Relaxed surfaces of SrAl2Si3S10 (P4/mcc)

Miller indices refer to the conventional cell with roughly a = 7.5 Å, c = 28.4 Å. A slab's termination, or an adsorbate's site, needn't be the most stable one. Unless it was free, the lattice is the bulk crystal's, which may come from another functional.

A (213) slab (32 Al, 160 S, 48 Si and 16 Sr atoms), relaxed in r2SCAN+rVV10 with the first 131 atoms held:
256
Lattice="16.6881 0 0 -3.3376 30.1738 0 0 0 30.4179" pbc="T T F"
S 3.241 28.244 11.945
S 15.482 1.308 12.079
S 13.94 16.409 12.119
S 11.854 19.317 12.106
Si 15.019 5.748 12.212
Si 13.35 20.835 12.212
S 13.46 4.292 12.284
S 11.612 1.439 12.449
Sr 0 14.944 12.515
Al 8.344 14.951 12.513
S 7.741 19.46 12.513
Al 6.675 30.038 12.513
S 9.597 4.394 12.572
S 9.901 16.568 12.569
S 3.753 4.466 12.779
Al 3.338 8.996 12.839
S 2.272 19.574 12.838
S 0.112 22.467 12.782
Al 1.669 24.083 12.839
Sr 10.013 24.09 12.836
S 1.739 7.422 12.902
Si 15.019 3.113 13.139
S -0.109 4.568 13.067
Si 13.35 18.2 13.139
S -1.841 19.717 13.245
S 12.761 22.625 13.233
S 14.557 7.552 13.272
S 8.807 7.598 13.404
S 6.772 10.79 13.406
S 7.265 22.699 13.444
S 5.095 25.886 13.43
Si 8.344 12.251 13.463
Si 6.675 27.337 13.463
Si 3.338 6.301 13.786
S 4.937 7.729 13.775
S 2.799 10.937 13.822
Si 1.669 21.388 13.786
S 1.156 26.026 13.83
S 3.226 22.858 13.894
S 13.889 11.001 14.005
S 12.194 26.085 13.997
Sr 6.675 0.411 14.089
Al 15.019 0.418 14.087
S 11.77 13.916 14.103
Al 13.35 15.505 14.087
S 10.11 28.994 14.078
Al 8.344 9.55 14.413
Sr 0 9.557 14.41
S 9.916 11.148 14.421
Al 6.675 24.637 14.413
S 8.256 26.226 14.397
S 7.832 14.057 14.503
S 6.137 29.141 14.495
S 0.112 17.284 14.605
S 1.739 2.239 14.725
Si 3.338 3.666 14.713
S 2.181 14.115 14.67
Si 1.669 18.753 14.713
S 0.538 29.205 14.678
Si 13.35 12.804 15.037
Si 11.682 27.891 15.037
S 14.557 2.37 15.096
S 14.931 14.256 15.069
S 12.761 17.442 15.056
S 13.253 29.351 15.094
S 8.807 2.416 15.227
S 7.265 17.517 15.267
S 5.178 20.424 15.255
S 6.785 5.4 15.432
Si 8.344 6.855 15.361
Si 6.675 21.942 15.361
S 4.937 2.546 15.598
Al 3.338 0.972 15.661
S 2.922 5.502 15.721
Al 1.669 16.059 15.661
Sr 10.013 16.052 15.664
S 3.226 17.675 15.717
S 1.065 20.568 15.662
S 13.766 5.574 15.927
S 10.125 23.574 15.931
Al 13.35 10.104 15.987
S 12.285 20.682 15.986
Sr 3.338 25.198 15.984
Al 11.682 25.19 15.987
S 11.751 8.529 16.05
S 9.904 5.676 16.216
Si 8.344 4.22 16.288
Si 6.675 19.307 16.288
S 7.882 8.66 16.421
S 8.172 20.825 16.393
S 6.086 23.733 16.381
S 2.131 8.706 16.553
S 0.097 11.898 16.554
Si 1.669 13.358 16.611
S 0.589 23.807 16.593
S -1.58 26.993 16.579
Si 0 28.445 16.611
Si 13.35 7.409 16.935
S 14.949 8.836 16.923
Si 11.682 22.496 16.935
S 12.812 12.044 16.97
S 13.238 23.965 17.043
S 11.169 27.134 16.979
S 5.519 27.193 17.145
Sr 0 1.518 17.238
Al 8.344 1.526 17.235
S 7.214 12.109 17.154
Al 6.675 16.613 17.235
S 3.435 30.102 17.227
S 5.095 15.023 17.251
S 1.58 27.333 17.545
S 2.799 0.074 17.643
Al 1.669 10.657 17.561
Sr 10.013 10.665 17.559
S 3.241 12.255 17.57
Al 0 25.744 17.561
S 1.156 15.164 17.651
S 13.889 0.139 17.826
S 12.194 15.223 17.818
S 10.125 18.392 17.754
S 11.751 3.347 17.874
Si 13.35 4.774 17.862
Si 11.682 19.861 17.862
S 9.916 0.285 18.242
S 7.882 3.477 18.244
Si 6.675 13.912 18.185
S 8.256 15.364 18.218
S 6.086 18.55 18.204
Si 5.006 28.999 18.185
S 2.131 3.523 18.376
S -1.497 21.532 18.403
S 9.89 8.736 7.472
S 8.791 23.935 7.674
S 7.869 11.641 8.033
Al 9.506 13.203 8.127
S 6.447 26.573 8.073
S 13.723 26.705 8.189
S 15.281 0.173 8.309
S 8.944 15.207 8.317
S -1.019 11.734 8.429
S 11.194 11.876 8.445
Al 7.713 28.321 8.446
Si 9.598 10.467 8.614
S 10.954 0.2 8.799
Si 8.211 25.621 8.8
S 9.645 27.215 8.787
S 3.817 15.396 8.937
Al 12.839 28.599 8.954
S 1.533 18.225 9.221
Sr 6.627 14.082 9.448
Al 9.848 7.782 9.485
Al -0.97 13.619 9.518
S 2.65 21.713 9.468
S 10.267 3.332 9.602
S 0.039 15.453 9.639
Si 2.901 19.752 9.575
S 6.79 21.283 9.584
Al 8.315 22.93 9.584
S 8.922 18.433 9.683
S 8.184 6.25 9.828
Sr -0.028 23.034 9.883
Si 3.183 17.084 10.056
S 4.621 18.706 10.115
Si 13.265 26.163 10.174
S 15.45 6.423 10.274
S 13.4 9.73 10.296
S 13.994 21.552 10.295
S 11.694 24.688 10.279
S 11.472 6.564 10.367
Si 15.005 11.079 10.356
Sr 9.974 29.937 10.406
Si 9.905 5.178 10.607
S 9.367 9.709 10.623
Si 8.32 20.291 10.606
S 9.901 21.718 10.707
S 7.847 24.785 10.772
S 2.157 24.969 10.831
S 3.955 9.878 10.86
S 1.753 12.733 10.947
Al 3.233 14.392 10.885
S 0.074 27.874 10.96
S -1.794 25.068 11.139
S 12.793 27.984 11.13
Al 14.925 8.375 11.181
Al 13.299 23.503 11.231
Sr 6.777 8.455 11.307
S 14.587 12.964 11.335
S -0.134 9.956 11.37
S 8.846 13.003 11.535
Al 1.438 29.524 11.467
Si 9.987 2.539 11.556
S 6.748 16.215 11.568
Si 8.349 17.669 11.562
S 7.197 28.087 11.56
S 8.38 1.142 11.655
Si 3.356 11.677 11.869
S 4.878 13.177 11.867
Si 1.66 26.806 11.865
S 2.804 16.307 11.999
S 4.683 1.318 12.128
S 0.11 6.602 18.537
Si 1.701 8.048 18.509
Si -0.004 23.096 18.49
Sr 3.268 17.633 18.632
Si 1.815 5.412 18.665
Al 13.345 2.061 18.816
S 14.939 3.661 18.778
S 0.393 18.417 18.826
S 11.08 21.69 18.81
S 12.967 6.595 18.899
Al 11.678 17.175 18.895
S 13.182 18.825 18.932
Si 0.172 20.382 18.861
S 5.361 21.761 18.993
Sr 13.294 26.221 18.987
S 7.348 6.695 19.106
Al 6.796 11.233 19.146
S 3.413 24.792 19.106
Al 5.089 26.376 19.209
S 3.277 6.794 19.256
S 5.21 9.574 19.296
S 1.548 21.857 19.399
S 1.295 9.812 19.65
S 12.292 9.867 19.617
S -0.571 24.816 19.572
S 10.137 12.889 19.717
Si 11.663 14.464 19.748
Si 10.057 29.555 19.771
S 8.577 28.038 19.853
Si 4.958 23.665 20.006
Si 6.872 8.527 20.137
S 4.542 28.325 20.136
Sr 10.077 2.713 20.218
S 8.375 10.013 20.169
S 6.108 13.139 20.154
S 6.55 24.974 20.229
Sr 3.525 11.708 20.343
S 11.147 24.948 20.365
Al 10.349 26.869 20.406
S 11.778 28.61 20.635
S 13.268 13.442 20.714
Si 4.397 21.049 20.683
S 12.788 1.169 20.808
Al 11.808 11.801 20.763
S 11.042 16.178 20.795
Si 7.427 6.03 21.087
S 3.739 19.229 21.135
S 10.273 7.484 21.352
Si 11.788 9.079 21.504
Si 11.972 6.312 21.647
S 12.13 4.346 21.775
S 8.027 4.357 21.928
S 4.234 22.738 21.869
S 6.574 7.665 22.097
S 13.345 7.747 22.269
S 11.34 10.7 22.706

A (201) slab (24 Al, 120 S, 36 Si and 12 Sr atoms), relaxed in r2SCAN+rVV10 with the first 124 atoms held:
192
Lattice="7.4631 0 0 0 57.4152 0 0 0 31.3132" pbc="T T F"
Al 0 16.873 12.006
Sr 0 45.588 12.007
Al 3.732 45.581 12.006
S 2.663 55.632 12.105
S 1.209 26.906 12.244
S 4.955 38.493 12.216
Si 0 19.712 12.379
S 6.334 29.65 12.448
Si 3.732 48.419 12.379
S 4.955 0.93 12.541
S 2.663 41.207 12.652
Sr 0 51.25 12.75
Al 0 22.55 12.751
Al 3.732 51.258 12.751
S 2.547 3.92 12.897
S 1.165 32.63 12.878
S 4.955 43.941 12.93
S 6.334 15.221 13.024
Si 0 25.383 13.122
Si 3.732 54.09 13.122
S 4.916 6.614 13.25
S 6.298 35.324 13.231
S 1.165 18.211 13.376
S 2.547 46.921 13.357
Si 0 28.152 13.485
Si 3.732 56.86 13.485
S 1.129 38.314 13.583
S 2.508 9.594 13.677
S 6.298 20.905 13.729
S 4.916 49.615 13.71
Sr 0 2.284 13.857
Al 3.732 2.277 13.856
Al 0 30.984 13.856
S 4.801 12.328 13.955
S 6.254 41.018 14.093
S 2.508 52.605 14.066
Si 3.732 5.115 14.228
S 1.129 23.885 14.159
Si 0 33.823 14.228
S 1.129 43.761 14.298
S 2.508 15.041 14.391
S 6.254 26.628 14.363
S 4.801 55.318 14.502
Sr 0 7.946 14.6
Al 3.732 7.954 14.601
Al 0 36.662 14.601
S 4.916 18.031 14.747
S 6.298 46.741 14.728
S 2.508 0.637 14.78
S 1.129 29.332 14.874
Si 3.732 10.786 14.972
Si 0 39.494 14.972
S 2.547 20.725 15.1
S 1.165 49.435 15.081
S 4.916 3.617 15.207
S 6.298 32.322 15.226
Si 3.732 13.556 15.335
Si 0 42.263 15.335
S 6.334 52.425 15.433
S 4.955 23.705 15.527
S 2.547 6.311 15.56
S 1.165 35.016 15.579
Sr 0 16.396 15.707
Al 3.732 16.388 15.706
Al 0 45.096 15.706
S 2.663 26.439 15.805
S 4.955 9.301 15.916
S 1.209 55.129 15.943
S 6.334 37.996 16.009
S 6.334 0.457 16.147
Si 3.732 19.227 16.078
Si 0 47.934 16.078
S 4.955 29.153 16.241
S 1.209 40.74 16.213
S 2.663 12.014 16.352
Sr 0 22.058 16.45
Al 3.732 22.065 16.451
Al 0 50.773 16.451
S 1.165 3.437 16.577
S 4.955 14.748 16.63
S 2.547 32.142 16.597
S 6.334 43.443 16.723
Si 3.732 24.898 16.822
Si 0 53.605 16.822
S 6.298 6.131 16.931
S 4.916 34.836 16.95
S 2.547 17.728 17.057
S 1.165 46.433 17.076
Si 3.732 27.667 17.185
Si 0 56.375 17.185
S 1.129 9.121 17.283
S 4.916 20.422 17.41
S 2.508 37.817 17.377
S 6.298 49.127 17.429
Al 0 1.792 17.556
Sr 0 30.507 17.557
Al 3.732 30.499 17.556
S 4.801 40.551 17.655
S 6.254 11.825 17.793
S 2.508 23.412 17.766
Si 0 4.63 17.928
Si 3.732 33.338 17.928
S 1.129 52.107 17.859
S 1.129 14.569 17.997
S 2.508 43.264 18.091
S 6.254 54.851 18.063
S 4.801 26.125 18.202
Al 0 7.469 18.301
Sr 0 36.169 18.3
Al 3.732 36.177 18.301
S 6.298 17.549 18.427
S 4.916 46.254 18.447
S 2.508 28.859 18.48
S 1.129 0.139 18.573
Si 0 10.301 18.672
Si 3.732 39.009 18.672
S 1.165 20.243 18.781
S 6.298 3.129 18.926
S 4.916 31.839 18.907
Si 0 13.071 19.035
Si 3.732 41.778 19.035
S 6.334 23.233 19.133
S 1.165 5.824 19.279
S 2.547 34.534 19.26
S 2.199 22.27 7.321
S 5.09 24.776 7.872
S 2.824 27.503 8.162
Al 3.715 23.019 8.69
S 5.136 30.231 8.674
Sr 0 22.912 9.093
S 2.589 33.192 9.054
Si 3.888 25.851 9.189
S 5.007 35.878 9.483
S 4.995 21.51 9.579
Si 3.904 28.621 9.552
Al 3.832 31.494 9.964
S 2.485 38.798 9.975
S 2.646 24.504 10.175
S 4.778 41.528 10.231
Sr 0.073 31.191 10.31
Si 3.794 34.309 10.398
S 4.989 27.159 10.566
S 2.496 44.243 10.674
S 6.488 18.512 10.888
S 2.641 29.855 10.854
Al 3.763 37.148 10.858
S 4.938 47.228 11.019
Sr 0.017 37.006 11.114
S 5.006 32.858 11.337
Si 3.721 39.966 11.275
S 1.204 21.222 11.414
S 2.535 49.889 11.357
Si 3.723 42.736 11.64
S 6.348 24.234 11.727
S 2.582 35.489 11.744
S 4.953 52.873 11.78
Si 3.328 47.535 19.25
Al 3.696 44.656 19.428
Al 0.008 15.898 19.485
Sr 0.005 44.423 19.459
S 1.16 25.98 19.572
S 4.958 37.558 19.599
S 6.346 8.831 19.67
Si 7.461 18.745 19.767
S 6.289 28.732 19.785
S 1.259 11.54 19.859
S 2.661 40.258 20.042
Al 0.003 21.572 20.229
S 1.104 31.642 20.192
S 6.383 14.194 20.446
S 4.902 42.996 20.361
Si 0.006 24.425 20.498
S 6.329 34.499 20.543
S 2.366 46.044 20.561
S 1.201 17.307 20.75
Si 7.432 27.229 20.84
S 1.248 37.318 20.932
S 6.271 19.888 21.093
S 6.487 40.102 21.193
Al 7.359 30.038 21.308
Si 7.431 32.871 21.536
S 1.111 22.991 21.565
S 6.209 25.691 21.685
S 0.973 43.129 21.957
Al 0.058 35.662 22.053
Si 0.485 41.211 22.156
S 1.018 28.372 22.26
Si 0.086 38.483 22.251
S 6.165 31.506 22.494
S 1.187 33.982 22.884
S 6.41 37.17 23.354
S 1.348 39.843 23.438

A (102) slab (16 Al, 80 S, 24 Si and 8 Sr atoms), relaxed in r2SCAN+rVV10 with the first 48 atoms held:
128
Lattice="7.4631 0 0 0 32.1402 0 0 0 28.5364" pbc="T T F"
Si 0 1.103 11.952
Si 0 17.173 11.952
S 2.508 12.095 12.228
S 4.955 28.165 12.228
S 1.165 15.42 12.369
S 6.298 31.49 12.369
Si 3.732 10.375 12.6
Si 3.732 26.445 12.6
S 1.129 5.541 12.897
S 6.334 21.611 12.897
S 2.663 8.577 13.022
S 4.801 24.647 13.022
Al 0 3.639 13.281
Al 0 19.709 13.281
S 1.165 1.756 13.631
S 4.916 14.778 13.593
S 6.298 17.826 13.631
S 2.547 30.848 13.593
Sr 0 12.912 13.93
Al 3.732 12.905 13.927
Sr 0 28.982 13.93
Al 3.732 28.975 13.927
S 4.955 11.047 14.227
S 2.508 27.117 14.227
S 6.254 7.902 14.31
S 1.209 23.972 14.31
Si 0 6.168 14.608
Si 0 22.238 14.608
S 4.916 1.114 14.855
S 2.547 17.185 14.855
S 6.334 4.404 15.064
S 1.129 20.474 15.064
Si 3.732 15.44 15.256
Si 3.732 31.51 15.256
S 1.129 10.406 15.449
S 6.334 26.476 15.449
S 2.547 13.696 15.657
S 4.916 29.766 15.657
Si 0 8.642 15.905
Si 0 24.712 15.905
S 1.209 6.909 16.203
S 6.254 22.979 16.203
S 2.508 3.764 16.286
S 4.955 19.834 16.286
Sr 0 1.899 16.582
Al 3.732 1.906 16.586
Sr 0 17.969 16.582
Al 3.732 17.976 16.586
S 6.148 11.255 7.874
S 1.315 27.325 7.874
S 6.463 7.647 8.198
S 1 23.718 8.198
S 5.1 4.496 8.325
S 2.363 20.566 8.325
S 4.486 0.912 8.504
S 2.977 16.982 8.504
Si 6.936 9.513 8.68
Si 0.527 25.583 8.68
S 1.142 13.704 8.835
S 6.322 29.774 8.835
Si 4.102 2.745 8.998
Si 3.362 18.815 8.998
Si 7.417 12.115 9.441
Si 0.047 28.185 9.441
S 2.543 7.228 9.634
S 4.92 23.298 9.634
Al 3.788 5.389 9.931
S 0.956 10.233 9.942
Al 3.675 21.459 9.931
S 6.507 26.303 9.942
Sr 7.462 5.473 10.081
Sr 0.001 21.544 10.081
S 2.563 3.533 10.227
S 4.9 19.603 10.227
S 1.1 0.527 10.252
S 6.363 16.597 10.252
Al 0.042 14.718 10.527
Al 7.421 30.788 10.527
S 4.772 9.678 10.863
S 2.691 25.749 10.863
S 6.259 12.854 11.052
S 1.204 28.924 11.052
Si 3.719 7.876 11.305
Si 3.744 23.946 11.305
S 6.285 2.881 11.543
S 1.179 18.951 11.543
S 4.937 6.169 11.701
S 2.526 22.239 11.701
S 2.555 0.028 16.909
S 6.287 13.015 16.854
S 4.908 16.098 16.909
S 1.176 29.085 16.854
Al 0.026 11.198 17.229
Al 7.437 27.268 17.229
S 4.736 6.192 17.487
S 2.727 22.262 17.487
S 6.346 9.28 17.626
S 1.117 25.35 17.626
Si 3.695 4.355 17.942
Si 3.768 20.425 17.942
S 1.081 15.428 18.228
S 6.382 31.498 18.228
S 4.952 2.696 18.303
S 2.512 18.766 18.303
Si 7.368 13.695 18.597
Si 0.095 29.765 18.597
S 1.152 11.968 19.022
S 6.312 28.038 19.022
S 2.677 8.577 19.21
S 4.786 24.647 19.21
Si 3.853 6.732 19.319
Si 3.61 22.803 19.319
S 1.044 2.191 19.353
S 6.419 18.261 19.353
Al 0.6 0.167 19.493
Al 6.863 16.237 19.493
S 2.688 5.029 19.73
S 4.775 21.099 19.73
S 6.085 14.286 20.168
S 1.378 30.356 20.168
Sr 0.056 9.528 20.351
Sr 7.408 25.598 20.351
Al 4.282 9.243 20.571
Al 3.181 25.313 20.571
S 5.278 7.275 20.836
S 2.185 23.345 20.836
S 5.21 10.974 21.233
S 2.253 27.044 21.233

A (103) slab (16 Al, 80 S, 24 Si and 8 Sr atoms), relaxed in r2SCAN+rVV10:
128
Lattice="7.4631 0 0 0 36.2145 0 0 0 26.5855" pbc="T T F"
S 4.507 21.567 7.432
S 3.094 5.982 7.466
S 6.123 18.359 7.475
S 1.305 2.791 7.67
Al 4.323 19.359 7.701
S 6.749 23.841 7.924
S 1.157 34.951 7.985
Al 0.628 0.747 8.146
S 2.408 9.497 8.159
S 6.136 27.371 8.177
Si 3.438 7.647 8.378
S 1.007 12.533 8.62
Si 7.076 25.634 8.72
S 4.411 30.522 8.745
S 1.468 16.119 8.881
S 4.967 34.107 8.911
Sr 7.164 20.95 8.956
S 2.547 19.538 9.128
S 6.344 4.92 9.341
Si 3.476 21.475 9.27
Si 0.127 3.166 9.388
Si 0.619 14.302 9.412
Si 4.021 32.306 9.44
S 6.473 1.353 9.598
S 2.241 23.166 9.576
S 4.972 8.134 9.771
Al 3.731 9.999 9.907
S 4.925 11.909 9.955
Al 7.265 28.153 9.984
Sr 0.032 10.005 10.089
S 1.043 29.952 10.138
S 1.003 26.138 10.198
Al 0.152 16.776 10.577
S 2.527 0.468 10.74
S 6.514 14.795 10.732
Sr 0.039 34.734 10.657
Al 3.727 34.812 10.657
S 6.311 18.597 10.766
S 1.141 7.261 10.91
S 2.629 32.846 10.929
S 4.702 21.652 11.041
S 1.29 3.697 11.123
Si 0.03 5.392 11.064
S 4.784 25.226 11.125
Si 3.578 23.494 11.251
Si 3.793 12.156 11.745
S 2.59 13.964 11.723
S 2.629 10.388 11.832
S 6.14 28.423 11.925
Si 7.362 30.225 11.888
S 6.203 32.015 11.882
S 4.804 2.716 12.344
S 1.082 20.74 12.295
Si 3.765 0.858 12.447
Si 0.011 18.881 12.515
S 4.992 35.322 12.465
S 1.239 17.163 12.563
S 6.353 5.768 12.846
Al 0.079 7.647 12.857
S 6.425 9.626 12.882
S 2.492 23.773 13.045
Al 3.659 25.713 13.027
Sr 7.364 25.86 13.003
S 2.481 27.595 13.086
S 4.982 12.536 13.5
S 4.971 16.358 13.541
Sr 0.099 14.271 13.583
Al 3.804 14.417 13.558
S 1.038 30.505 13.704
Al 7.384 32.483 13.729
S 1.11 34.363 13.739
S 6.224 22.967 14.023
Si 3.699 3.058 14.139
S 2.471 4.809 14.121
Si 7.452 21.249 14.071
S 2.659 1.2 14.242
S 6.381 19.39 14.291
S 1.26 8.116 14.703
Si 0.102 9.905 14.698
S 1.323 11.707 14.66
Si 3.67 27.975 14.84
S 4.834 29.743 14.753
S 4.873 26.167 14.862
Si 3.885 16.637 15.335
S 6.173 0.219 15.462
S 2.679 14.905 15.46
S 2.761 18.478 15.545
Si 7.433 34.739 15.522
S 4.835 7.285 15.657
S 6.322 32.869 15.676
S 4.936 3.448 15.845
S 1.152 21.534 15.819
Al 3.736 5.319 15.928
Sr 7.424 5.396 15.928
S 0.949 25.335 15.854
Al 7.311 23.354 16.008
S 6.42 10.179 16.447
S 6.46 13.992 16.387
Sr 7.431 30.126 16.497
Al 0.198 11.977 16.602
S 2.538 28.222 16.631
Al 3.732 30.131 16.679
S 2.491 31.997 16.814
S 0.99 2.563 16.987
S 5.222 16.964 17.009
Si 3.442 7.824 17.145
Si 7.337 0.75 17.197
Si 6.844 25.829 17.174
S 1.119 35.21 17.244
Si 3.987 18.656 17.315
S 4.916 20.592 17.458
Sr 0.299 19.18 17.63
S 2.496 6.024 17.675
S 5.995 24.012 17.704
S 3.052 9.609 17.84
Si 0.387 14.497 17.866
S 6.456 27.598 17.965
Si 4.025 32.483 18.207
Al 6.835 3.169 18.439
S 1.327 12.76 18.408
S 5.056 30.634 18.427
S 6.306 5.18 18.601
S 0.714 16.29 18.661
S 6.158 1.125 18.916
Al 3.14 20.772 18.885
S 1.341 21.772 19.11
S 4.369 34.149 19.12
S 2.956 18.563 19.154
